Relaxed structures: Pm-3m LaPd3(110) on Fd-3m C(110)

3 cells of LaPd3(110) on 8 of C(110), with [1-11] along [001]; the film is strained by −1.8% and −1.8% in the plane and +2.1% along its normal. The learned potential PET-MAD placed the film on the substrate, for up to three pairs of terminations. DFT then relaxed up to 6 Å on each side of the interface, with the rest of the substrate held and the rest of the film rigid, and the same atoms of each slab alone.

The interface (176 C, 16 H, 12 La and 36 Pd atoms), relaxed in r2SCAN+rVV10:
240
Lattice="0 7.1176 0 -10.0658 0 0 0 0 40.32" pbc="T T F"
H -7.551 1.197 7.39
H -5.034 1.197 7.39
H -2.518 1.197 7.39
H -0.001 1.197 7.39
H -8.808 3.25 7.39
H -6.292 3.25 7.39
H -3.775 3.25 7.39
H -1.259 3.25 7.39
H -7.551 4.755 7.39
H -5.034 4.755 7.39
H -2.518 4.755 7.39
H -0.001 4.755 7.39
H -8.808 6.809 7.39
H -6.292 6.809 7.39
H -3.775 6.809 7.39
H -1.259 6.809 7.39
C -7.55 1.797 8.301
C -5.033 1.797 8.301
C -2.517 1.797 8.301
C 0 1.797 8.301
C -8.808 2.65 8.302
C -6.291 2.65 8.302
C -3.775 2.65 8.302
C -1.258 2.65 8.302
C -7.55 5.356 8.301
C -5.033 5.356 8.301
C -2.517 5.356 8.301
C 0 5.356 8.301
C -8.808 6.209 8.302
C -6.291 6.209 8.302
C -3.775 6.209 8.302
C -1.258 6.209 8.302
C -8.808 0.003 9.53
C -6.292 0.003 9.53
C -3.775 0.003 9.53
C -1.259 0.003 9.53
C -7.55 0.886 9.53
C -5.033 0.886 9.53
C -2.517 0.886 9.53
C 0 0.886 9.53
C -8.808 3.561 9.53
C -6.292 3.561 9.53
C -3.775 3.561 9.53
C -1.259 3.561 9.53
C -7.55 4.444 9.53
C -5.033 4.444 9.53
C -2.517 4.444 9.53
C 0 4.444 9.53
C -7.549 1.778 10.786
C -5.033 1.778 10.786
C -2.516 1.778 10.786
C 0 1.778 10.786
C -8.808 2.669 10.786
C -6.292 2.669 10.786
C -3.775 2.669 10.786
C -1.259 2.669 10.786
C -7.549 5.337 10.786
C -5.033 5.337 10.786
C -2.516 5.337 10.786
C 0 5.337 10.786
C -8.808 6.228 10.786
C -6.292 6.228 10.786
C -3.775 6.228 10.786
C -1.259 6.228 10.786
C -8.808 0 12.04
C -6.291 0 12.04
C -3.775 0 12.04
C -1.258 0 12.04
C -7.549 0.89 12.04
C -5.033 0.89 12.04
C -2.517 0.89 12.04
C 0 0.89 12.04
C -8.808 3.559 12.04
C -6.291 3.559 12.04
C -3.775 3.559 12.04
C -1.258 3.559 12.04
C -7.549 4.449 12.04
C -5.033 4.449 12.04
C -2.517 4.449 12.04
C 0 4.449 12.04
C -7.549 1.779 13.298
C -5.033 1.779 13.298
C -2.517 1.779 13.298
C 0 1.779 13.298
C -8.808 2.669 13.298
C -6.291 2.669 13.298
C -3.775 2.669 13.298
C -1.258 2.669 13.298
C -7.549 5.338 13.298
C -5.033 5.338 13.298
C -2.517 5.338 13.298
C 0 5.338 13.298
C -8.808 6.228 13.298
C -6.291 6.228 13.298
C -3.775 6.228 13.298
C -1.258 6.228 13.298
C -8.808 0 14.557
C -6.291 0 14.557
C -3.775 0 14.557
C -1.258 0 14.557
C -7.549 0.89 14.557
C -5.033 0.89 14.557
C -2.517 0.89 14.557
C 0 0.89 14.557
C -8.808 3.559 14.557
C -6.291 3.559 14.557
C -3.775 3.559 14.557
C -1.258 3.559 14.557
C -7.549 4.449 14.557
C -5.033 4.449 14.557
C -2.517 4.449 14.557
C 0 4.449 14.557
C -7.549 1.779 15.815
C -5.033 1.779 15.815
C -2.517 1.779 15.815
C 0 1.779 15.815
C -8.808 2.669 15.815
C -6.291 2.669 15.815
C -3.775 2.669 15.815
C -1.258 2.669 15.815
C -7.549 5.338 15.815
C -5.033 5.338 15.815
C -2.517 5.338 15.815
C 0 5.338 15.815
C -8.808 6.228 15.815
C -6.291 6.228 15.815
C -3.775 6.228 15.815
C -1.258 6.228 15.815
C -8.808 0 17.073
C -6.291 0 17.073
C -3.775 0 17.073
C -1.258 0 17.073
C -7.549 0.89 17.073
C -5.033 0.89 17.073
C -2.517 0.89 17.073
C 0 0.89 17.073
C -8.808 3.559 17.073
C -6.291 3.559 17.073
C -3.775 3.559 17.073
C -1.258 3.559 17.073
C -7.549 4.449 17.073
C -5.033 4.449 17.073
C -2.517 4.449 17.073
C 0 4.449 17.073
C -7.548 1.786 18.331
C -5.03 1.78 18.326
C -2.519 1.782 18.337
C -0.001 1.781 18.326
C -8.807 2.664 18.336
C -6.29 2.669 18.327
C -3.775 2.667 18.334
C -1.26 2.667 18.326
C -10.062 5.34 18.321
C -7.554 5.339 18.338
C -5.03 5.343 18.331
C -2.517 5.336 18.335
C -8.806 6.229 18.335
C -6.294 6.226 18.334
C -3.769 6.227 18.338
C -1.262 6.225 18.321
C -8.811 0.042 19.615
C -6.287 0.008 19.589
C -3.772 0.028 19.624
C -1.252 0.019 19.567
C -7.547 0.893 19.609
C -5.034 0.86 19.585
C -2.51 0.901 19.614
C -0.007 0.879 19.584
C -8.813 3.549 19.612
C -6.289 3.59 19.584
C -3.779 3.559 19.613
C -1.249 3.57 19.583
C -7.55 4.422 19.625
C -5.039 4.444 19.587
C -2.512 4.406 19.615
C -0.004 4.431 19.568
C -5.056 1.804 20.746
C -6.27 2.646 20.745
C -2.508 5.408 20.749
C -8.816 6.158 20.749
C -0.036 1.765 20.804
C -7.521 1.854 20.819
C -3.804 2.594 20.82
C -1.221 2.684 20.804
C -5.038 5.341 20.829
C -7.554 5.437 20.76
C -0.003 5.365 20.752
C -3.769 6.132 20.76
C -6.283 6.226 20.829
C -1.256 6.202 20.752
C -2.478 1.859 20.86
C -8.845 2.591 20.859
Pd -1.437 0.559 22.312
Pd -9.887 3.89 22.312
Pd -6.275 0.849 22.357
Pd -5.05 3.6 22.357
Pd -8.165 5.665 22.745
Pd -3.159 5.902 22.745
La -9.009 1.157 23.604
La -2.316 3.29 23.602
Pd -4.026 1.083 23.926
Pd -7.299 3.365 23.926
Pd -0.629 5.782 24.038
La -5.662 5.783 24.076
Pd -1.454 1.055 25.281
Pd -9.871 3.393 25.28
Pd -6.537 1.055 25.401
Pd -4.788 3.393 25.4
Pd -3.127 5.72 25.474
Pd -8.198 5.845 25.474
Pd -9.062 1.075 26.821
Pd -2.263 3.372 26.821
La -3.96 1.055 26.9
La -7.365 3.391 26.901
La -0.63 5.782 26.924
Pd -5.662 5.782 26.963
Pd -6.497 1.044 28.411
Pd -1.472 1.032 28.408
Pd -9.852 3.416 28.411
Pd -4.827 3.404 28.408
Pd -8.182 5.777 28.408
Pd -3.142 5.789 28.411
La -9.019 1.038 29.874
La -2.309 3.41 29.874
La -5.664 5.783 29.874
Pd -3.984 1.035 29.986
Pd -7.339 3.407 29.986
Pd -0.629 5.78 29.986
Pd -1.492 1.001 31.482
Pd -6.474 1.073 31.488
Pd -9.829 3.445 31.488
Pd -4.847 3.373 31.482
Pd -8.202 5.746 31.482
Pd -3.119 5.818 31.488
Pd -9.018 1.037 32.727
Pd -2.308 3.409 32.727
Pd -5.663 5.782 32.727
La -3.979 1.042 32.965
La -7.335 3.414 32.965
La -0.624 5.787 32.965

The strained slab of Pm-3m LaPd3(110) alone (12 La and 36 Pd atoms), relaxed in r2SCAN+rVV10:
48
Lattice="0 7.1176 0 -10.0658 0 0 0 0 24" pbc="T T F"
Pd -1.524 0.962 6.827
Pd -6.444 1.097 6.828
Pd -4.879 3.334 6.827
Pd -9.801 3.472 6.827
Pd -8.232 5.706 6.827
Pd -3.09 5.843 6.828
La -9.017 1.03 7.967
La -2.307 3.403 7.973
La -5.662 5.774 7.975
Pd -3.984 1.03 8.158
Pd -7.339 3.401 8.158
Pd -0.629 5.775 8.158
Pd -6.517 1.017 9.633
Pd -1.453 1.042 9.633
Pd -9.871 3.389 9.633
Pd -4.808 3.414 9.634
Pd -8.164 5.788 9.633
Pd -3.161 5.761 9.634
Pd -9.019 1.029 11.09
La -3.985 1.029 11.082
La -7.342 3.401 11.082
Pd -2.307 3.402 11.091
Pd -5.663 5.774 11.091
La -0.63 5.774 11.082
Pd -6.499 1.035 12.601
Pd -1.474 1.022 12.598
Pd -9.854 3.407 12.601
Pd -4.829 3.395 12.598
Pd -8.184 5.768 12.598
Pd -3.143 5.78 12.601
La -9.021 1.028 14.065
La -2.311 3.401 14.065
La -5.666 5.773 14.065
Pd -3.985 1.026 14.176
Pd -7.341 3.398 14.176
Pd -0.63 5.771 14.176
Pd -1.493 0.992 15.672
Pd -6.476 1.063 15.678
Pd -9.831 3.436 15.678
Pd -4.849 3.364 15.672
Pd -8.204 5.737 15.672
Pd -3.12 5.808 15.678
Pd -9.02 1.028 16.917
Pd -2.309 3.4 16.917
Pd -5.665 5.772 16.917
La -3.981 1.032 17.155
La -7.336 3.405 17.155
La -0.626 5.778 17.155

The interface (176 C, 16 H, 12 La and 36 Pd atoms), relaxed in r2SCAN+rVV10:
240
Lattice="0 7.1176 0 -10.0658 0 0 0 0 40.32" pbc="T T F"
H -7.551 1.197 7.026
H -5.034 1.197 7.026
H -2.518 1.197 7.026
H -0.001 1.197 7.026
H -8.808 3.25 7.027
H -6.292 3.25 7.027
H -3.775 3.25 7.027
H -1.259 3.25 7.027
H -7.551 4.755 7.026
H -5.034 4.755 7.026
H -2.518 4.755 7.026
H -0.001 4.755 7.026
H -8.808 6.809 7.027
H -6.292 6.809 7.027
H -3.775 6.809 7.027
H -1.259 6.809 7.027
C -7.55 1.797 7.938
C -5.033 1.797 7.938
C -2.517 1.797 7.938
C 0 1.797 7.938
C -8.808 2.65 7.938
C -6.291 2.65 7.938
C -3.775 2.65 7.938
C -1.258 2.65 7.938
C -7.55 5.356 7.938
C -5.033 5.356 7.938
C -2.517 5.356 7.938
C 0 5.356 7.938
C -8.808 6.209 7.938
C -6.291 6.209 7.938
C -3.775 6.209 7.938
C -1.258 6.209 7.938
C -8.808 0.003 9.166
C -6.292 0.003 9.166
C -3.775 0.003 9.166
C -1.259 0.003 9.166
C -7.55 0.886 9.167
C -5.033 0.886 9.167
C -2.517 0.886 9.167
C 0 0.886 9.167
C -8.808 3.561 9.166
C -6.292 3.561 9.166
C -3.775 3.561 9.166
C -1.259 3.561 9.166
C -7.55 4.444 9.167
C -5.033 4.444 9.167
C -2.517 4.444 9.167
C 0 4.444 9.167
C -7.549 1.778 10.422
C -5.033 1.778 10.422
C -2.516 1.778 10.422
C 0 1.778 10.422
C -8.808 2.669 10.422
C -6.292 2.669 10.422
C -3.775 2.669 10.422
C -1.259 2.669 10.422
C -7.549 5.337 10.422
C -5.033 5.337 10.422
C -2.516 5.337 10.422
C 0 5.337 10.422
C -8.808 6.228 10.422
C -6.292 6.228 10.422
C -3.775 6.228 10.422
C -1.259 6.228 10.422
C -8.808 0 11.677
C -6.291 0 11.677
C -3.775 0 11.677
C -1.258 0 11.677
C -7.549 0.89 11.677
C -5.033 0.89 11.677
C -2.517 0.89 11.677
C 0 0.89 11.677
C -8.808 3.559 11.677
C -6.291 3.559 11.677
C -3.775 3.559 11.677
C -1.258 3.559 11.677
C -7.549 4.449 11.677
C -5.033 4.449 11.677
C -2.517 4.449 11.677
C 0 4.449 11.677
C -7.549 1.779 12.935
C -5.033 1.779 12.935
C -2.517 1.779 12.935
C 0 1.779 12.935
C -8.808 2.669 12.935
C -6.291 2.669 12.935
C -3.775 2.669 12.935
C -1.258 2.669 12.935
C -7.549 5.338 12.935
C -5.033 5.338 12.935
C -2.517 5.338 12.935
C 0 5.338 12.935
C -8.808 6.228 12.935
C -6.291 6.228 12.935
C -3.775 6.228 12.935
C -1.258 6.228 12.935
C -8.808 0 14.193
C -6.291 0 14.193
C -3.775 0 14.193
C -1.258 0 14.193
C -7.549 0.89 14.193
C -5.033 0.89 14.193
C -2.517 0.89 14.193
C 0 0.89 14.193
C -8.808 3.559 14.193
C -6.291 3.559 14.193
C -3.775 3.559 14.193
C -1.258 3.559 14.193
C -7.549 4.449 14.193
C -5.033 4.449 14.193
C -2.517 4.449 14.193
C 0 4.449 14.193
C -7.549 1.779 15.451
C -5.033 1.779 15.451
C -2.517 1.779 15.451
C 0 1.779 15.451
C -8.808 2.669 15.451
C -6.291 2.669 15.451
C -3.775 2.669 15.451
C -1.258 2.669 15.451
C -7.549 5.338 15.451
C -5.033 5.338 15.451
C -2.517 5.338 15.451
C 0 5.338 15.451
C -8.808 6.228 15.451
C -6.291 6.228 15.451
C -3.775 6.228 15.451
C -1.258 6.228 15.451
C -8.808 0 16.709
C -6.291 0 16.709
C -3.775 0 16.709
C -1.258 0 16.709
C -7.549 0.89 16.709
C -5.033 0.89 16.709
C -2.517 0.89 16.709
C 0 0.89 16.709
C -8.808 3.559 16.709
C -6.291 3.559 16.709
C -3.775 3.559 16.709
C -1.258 3.559 16.709
C -7.549 4.449 16.709
C -5.033 4.449 16.709
C -2.517 4.449 16.709
C 0 4.449 16.709
C -10.061 1.778 17.965
C -7.554 1.786 17.964
C -5.038 1.791 17.967
C -2.516 1.786 17.966
C -8.807 2.673 17.969
C -6.295 2.679 17.973
C -3.781 2.672 17.973
C -1.254 2.66 17.966
C -7.554 5.349 17.962
C -5.024 5.343 17.972
C -2.518 5.333 17.967
C -0.005 5.334 17.963
C -8.813 6.222 17.97
C -6.29 6.224 17.966
C -3.769 6.228 17.968
C -1.261 6.221 17.961
C -8.814 0.007 19.235
C -6.293 0.016 19.212
C -3.767 0.034 19.231
C -1.254 0.01 19.215
C -10.064 0.855 19.226
C -7.556 0.873 19.224
C -5.037 0.873 19.236
C -2.502 0.891 19.22
C -1.258 3.548 19.236
C -8.807 3.583 19.242
C -0.013 4.433 19.227
C -6.29 3.624 19.253
C -3.783 3.552 19.264
C -2.52 4.385 19.253
C -7.548 4.463 19.251
C -5.029 4.468 19.262
C -2.519 5.396 20.345
C -10.049 1.793 20.425
C -7.533 1.841 20.403
C -5.067 1.85 20.399
C -8.831 2.608 20.412
C -6.301 2.632 20.382
C -1.214 2.593 20.433
C -0.009 5.358 20.442
C -7.558 5.458 20.399
C -3.745 6.17 20.397
C -1.287 6.171 20.399
C -2.509 1.77 20.49
C -3.795 2.601 20.474
C -5.016 5.433 20.475
C -8.825 6.165 20.466
C -6.294 6.26 20.478
Pd -6.407 0.94 21.992
Pd -10.006 3.703 21.973
Pd -2.482 7.117 21.96
La -9.58 0.285 22.676
La -6.279 4.918 22.735
La -3.008 2.791 22.902
Pd -7.973 2.636 23.371
Pd -1.475 5.17 23.416
Pd -4.526 0.148 23.521
Pd -8.882 5.031 24.513
Pd -7.196 0.176 24.604
Pd -5.488 2.599 24.645
Pd -0.468 2.651 24.607
Pd -2.03 0.409 24.728
Pd -3.91 4.907 24.768
Pd -9.643 0.247 26.074
Pd -2.977 2.64 26.138
Pd -6.401 4.991 26.067
La -4.67 0.25 26.246
La -8.03 2.626 26.183
La -1.283 5.017 26.206
Pd -7.183 0.252 27.683
Pd -2.15 0.252 27.683
Pd -5.505 2.624 27.683
Pd -0.472 2.624 27.683
Pd -8.86 4.997 27.683
Pd -3.827 4.997 27.683
La -9.699 0.25 29.154
Pd -4.66 0.259 29.234
Pd -8.015 2.632 29.234
La -2.989 2.623 29.154
La -6.344 4.995 29.154
Pd -1.305 5.004 29.234
Pd -2.184 0.202 30.706
Pd -7.155 0.29 30.653
Pd -5.539 2.575 30.706
Pd -0.444 2.663 30.653
Pd -8.895 4.947 30.706
Pd -3.8 5.035 30.653
Pd -9.743 0.189 32.004
Pd -3.032 2.561 32.004
Pd -6.388 4.934 32.004
La -4.657 0.262 32.402
La -8.012 2.635 32.402
La -1.302 5.007 32.402
Pd -0.739 2.246 33.33
Pd -4.094 4.619 33.33
Pd -7.45 6.991 33.33

The strained slab of Pm-3m LaPd3(110) alone (12 La and 36 Pd atoms), relaxed in r2SCAN+rVV10:
48
Lattice="0 7.1176 0 -10.0658 0 0 0 0 25.6" pbc="T T F"
Pd -5.769 2.255 7.176
Pd -9.123 4.623 7.177
Pd -2.418 6.993 7.178
La -9.708 0.218 8.1
La -2.997 2.591 8.1
La -6.352 4.965 8.1
Pd -4.746 0.136 8.465
Pd -8.098 2.505 8.465
Pd -1.387 4.878 8.464
Pd -7.244 0.143 9.761
Pd -2.159 0.212 9.83
Pd -0.532 2.516 9.758
Pd -5.514 2.585 9.829
Pd -3.887 4.89 9.757
Pd -8.87 4.957 9.83
Pd -9.726 0.194 11.238
Pd -3.015 2.567 11.237
Pd -6.37 4.939 11.238
La -4.694 0.187 11.333
La -8.049 2.559 11.333
La -1.339 4.931 11.333
Pd -7.213 0.189 12.799
Pd -2.18 0.189 12.799
Pd -5.535 2.561 12.799
Pd -0.503 2.561 12.799
Pd -8.891 4.934 12.799
Pd -3.858 4.934 12.799
La -9.73 0.187 14.27
La -3.02 2.56 14.27
La -6.375 4.932 14.27
Pd -4.691 0.196 14.35
Pd -8.046 2.569 14.35
Pd -1.335 4.941 14.35
Pd -2.215 0.139 15.822
Pd -7.186 0.227 15.769
Pd -5.57 2.512 15.822
Pd -0.475 2.599 15.769
Pd -8.925 4.884 15.822
Pd -3.83 4.972 15.769
Pd -9.774 0.126 17.12
Pd -3.063 2.498 17.12
Pd -6.418 4.871 17.12
La -4.688 0.199 17.519
La -8.043 2.572 17.519
La -1.333 4.944 17.519
Pd -0.77 2.183 18.446
Pd -4.125 4.556 18.446
Pd -7.48 6.928 18.446

The strained slab of Pm-3m LaPd3(110) alone (12 La and 36 Pd atoms), relaxed in r2SCAN+rVV10:
48
Lattice="0 7.1176 0 -10.0658 0 0 0 0 24" pbc="T T F"
La -3.999 1.043 6.877
La -7.354 3.416 6.877
La -0.644 5.788 6.877
Pd -9.034 1.041 7.058
Pd -2.323 3.414 7.058
Pd -5.679 5.786 7.058
Pd -1.497 1.022 8.311
Pd -6.504 1.062 8.309
Pd -9.859 3.434 8.309
Pd -4.852 3.395 8.311
Pd -8.207 5.767 8.311
Pd -3.148 5.807 8.309
Pd -4.001 1.041 9.823
Pd -7.356 3.414 9.823
Pd -0.645 5.786 9.823
La -9.033 1.042 9.94
La -2.323 3.414 9.94
La -5.678 5.787 9.94
Pd -1.493 1.03 11.378
Pd -6.509 1.052 11.378
Pd -9.864 3.424 11.378
Pd -4.848 3.403 11.378
Pd -8.204 5.776 11.378
Pd -3.153 5.797 11.378
Pd -9.034 1.04 12.881
La -4.002 1.041 12.932
La -7.357 3.413 12.932
Pd -2.323 3.413 12.881
Pd -5.678 5.785 12.881
La -0.646 5.786 12.932
Pd -6.537 1.011 14.341
Pd -1.46 1.075 14.34
Pd -9.893 3.384 14.341
Pd -4.816 3.448 14.34
Pd -8.171 5.82 14.34
Pd -3.182 5.756 14.341
Pd -3.996 1.045 15.839
Pd -7.351 3.417 15.839
Pd -0.64 5.79 15.839
La -9.031 1.042 16.047
La -2.32 3.414 16.047
La -5.676 5.787 16.047
Pd -6.459 1.119 17.148
Pd -9.815 3.491 17.148
Pd -3.104 5.864 17.148
Pd -1.529 0.972 17.151
Pd -4.884 3.344 17.151
Pd -8.239 5.717 17.151
